Relaxed structures: Hf10PtSb5

One point defect at a time was put into Hf10PtSb5: Sb vacancy (next to 10 Hf); Sb-on-Hf antisite (15-fold site). The perfect cell has 32 atoms. Its lattice was held, and the atoms relaxed.

Hf10PtSb5 (C2), relaxed in r2SCAN:
{"group": "C2", "cell": {"a": 12.321, "b": 10.986, "c": 5.578, "beta": 116.92}, "sites": [["Hf", "2a", 0, 0.5001, 0], ["Hf", "2b", 0, 0.4999, 0.5], ["Hf", "4c", 0.0756, 0.2198, 0.3242], ["Hf", "4c", 0.0756, 0.7802, 0.8274], ["Hf", "4c", 0.2198, 0.0756, 0.9711], ["Hf", "4c", 0.2199, 0.9245, 0.4681], ["Pt", "2a", 0, 0.9999, 0], ["Sb", "2b", 0, 0.9999, 0.5], ["Sb", "4c", 0.1645, 0.3354, 0.9146], ["Sb", "4c", 0.1646, 0.6647, 0.4147]]}

Hf10PtSb5 (C2), relaxed in PBEsol:
{"group": "C2", "cell": {"a": 12.235, "b": 10.923, "c": 5.511, "beta": 116.77}, "sites": [["Hf", "2a", 0, 0.5001, 0], ["Hf", "2b", 0, 0.4999, 0.5], ["Hf", "4c", 0.0758, 0.7803, 0.8276], ["Hf", "4c", 0.0759, 0.2197, 0.3243], ["Hf", "4c", 0.2197, 0.0758, 0.9713], ["Hf", "4c", 0.2198, 0.9243, 0.4681], ["Pt", "2a", 0, 0.9999, 0], ["Sb", "2b", 0, 0, 0.5], ["Sb", "4c", 0.1646, 0.3353, 0.9146], ["Sb", "4c", 0.1646, 0.6647, 0.4147]]}

A neutral Sb vacancy (next to 10 Hf) in Hf10PtSb5 (C2), 32-atom cell, relaxed in r2SCAN:
31
Lattice="-5.4931 5.4931 2.789 5.4931 5.4931 2.789 0 0 -11.156" pbc="T T T"
Hf 0.85 2.401 -9.778
Pt 5.475 5.494 -8.355
Hf -0.842 2.415 -6.967
Sb 1.804 3.682 -6.975
Hf -3.054 4.669 -6.982
Hf 3.079 6.363 -6.958
Sb -1.799 7.35 -6.989
Hf -0.041 5.464 -5.591
Hf 0.799 2.4 -4.192
Hf 3.064 4.612 -4.204
Hf -3.084 6.309 -4.172
Sb 1.794 7.276 -4.195
Hf -0.845 8.55 -4.165
Sb -1.847 3.646 -4.119
Hf -0.017 5.47 -2.772
Sb 0.001 10.978 -2.791
Hf 3.074 6.302 -1.465
Hf -0.943 2.335 -1.373
Sb 1.778 3.653 -1.385
Hf -3.198 4.483 -1.424
Sb -1.867 7.21 -1.37
Hf 0.799 8.534 -1.411
Sb 5.45 5.46 -0.006
Hf 0.257 5.734 0.031
Pt -0.002 10.964 -0.014
Sb -1.713 3.782 1.341
Hf 3.007 4.745 1.435
Hf -3.119 6.324 1.41
Hf -0.8 8.502 1.354
Hf 0.245 5.753 2.77
Hf 0.871 8.604 4.245

A neutral Sb vacancy (next to 10 Hf) in Hf10PtSb5 (C2), 32-atom cell, relaxed in PBEsol:
31
Lattice="-5.4617 5.4617 2.7556 5.4617 5.4617 2.7556 0 0 -11.0224" pbc="T T T"
Hf 0.848 2.387 -9.664
Pt 5.441 5.463 -8.258
Hf -0.839 2.399 -6.884
Sb 1.796 3.662 -6.894
Hf -3.036 4.64 -6.902
Hf 3.065 6.334 -6.872
Sb -1.788 7.313 -6.905
Hf -0.037 5.439 -5.529
Hf 0.795 2.387 -4.141
Sb -1.834 3.629 -4.086
Hf 3.049 4.585 -4.15
Hf -3.064 6.276 -4.12
Sb 1.784 7.234 -4.141
Hf -0.839 8.503 -4.119
Sb 0.004 10.915 -2.756
Hf -0.02 5.439 -2.737
Hf -0.948 2.317 -1.353
Sb 1.767 3.629 -1.369
Hf -3.177 4.452 -1.407
Hf 3.054 6.268 -1.442
Sb -1.86 7.17 -1.351
Hf 0.796 8.48 -1.396
Sb 5.421 5.429 -0.006
Hf 0.246 5.689 0.032
Pt 0 10.898 -0.012
Sb -1.698 3.764 1.338
Hf -0.802 8.456 1.339
Hf 2.989 4.716 1.415
Hf -3.1 6.288 1.397
Hf 0.239 5.722 2.737
Hf 0.874 8.556 4.191

A neutral Sb-on-Hf antisite (15-fold site) in Hf10PtSb5 (C2), 32-atom cell, relaxed in r2SCAN:
32
Lattice="-5.4931 5.4931 2.789 5.4931 5.4931 2.789 0 0 -11.156" pbc="T T T"
Hf 0.024 5.497 -8.344
Hf -0.731 2.411 -7.117
Hf -3.033 4.555 -7.004
Hf 3.126 6.36 -7.016
Sb -1.883 7.224 -6.957
Sb 1.898 3.722 -6.766
Sb -5.396 5.434 -5.602
Hf -0.019 5.486 -5.583
Pt 0.002 10.915 -5.566
Hf 0.802 2.4 -4.203
Sb -1.825 3.668 -4.196
Hf 3.161 4.654 -4.186
Hf -0.804 8.5 -4.178
Hf -3.069 6.297 -4.108
Sb 1.848 7.233 -4.145
Hf -0.07 5.505 -2.786
Sb 1.881 3.759 -1.639
Hf -3.086 4.653 -1.39
Hf 3.114 6.321 -1.405
Sb -1.832 7.286 -1.355
Hf 0.822 8.501 -1.351
Hf -0.764 2.457 -1.323
Hf -0.005 5.488 -0.009
Sb 5.484 5.494 0.014
Pt 0.014 10.947 0.017
Sb 0.664 2.873 1.313
Sb -2.056 3.811 1.385
Hf 3.116 4.613 1.423
Hf -3.137 6.391 1.427
Sb 1.857 7.274 1.364
Hf -0.816 8.54 1.425
Hf 0.711 8.499 4.192

A neutral Sb-on-Hf antisite (15-fold site) in Hf10PtSb5 (C2), 32-atom cell, relaxed in PBEsol:
32
Lattice="-5.4617 5.4617 2.7556 5.4617 5.4617 2.7556 0 0 -11.0224" pbc="T T T"
Hf 0.016 5.46 -8.243
Hf -0.732 2.395 -7.014
Hf -3.018 4.533 -6.913
Hf 3.097 6.324 -6.924
Sb -1.865 7.184 -6.865
Sb 1.886 3.697 -6.707
Sb -5.375 5.397 -5.529
Hf -0.008 5.45 -5.516
Pt 0.007 10.895 -5.493
Hf 0.799 2.382 -4.159
Sb -1.815 3.65 -4.148
Hf 3.135 4.628 -4.139
Hf -3.053 6.267 -4.064
Sb 1.84 7.199 -4.099
Hf -0.8 8.456 -4.134
Hf -0.063 5.475 -2.755
Sb 1.87 3.74 -1.608
Hf -3.069 4.624 -1.373
Hf 3.1 6.291 -1.389
Hf -0.772 2.452 -1.336
Sb -1.822 7.247 -1.343
Hf 0.822 8.45 -1.333
Hf -0.005 5.448 -0.008
Sb 5.454 5.463 0.019
Pt 0.015 10.876 0.015
Sb 0.669 2.794 1.285
Sb -2.035 3.788 1.373
Hf 3.091 4.581 1.405
Hf -3.113 6.363 1.41
Sb 1.843 7.231 1.357
Hf -0.814 8.494 1.411
Hf 0.715 8.464 4.151
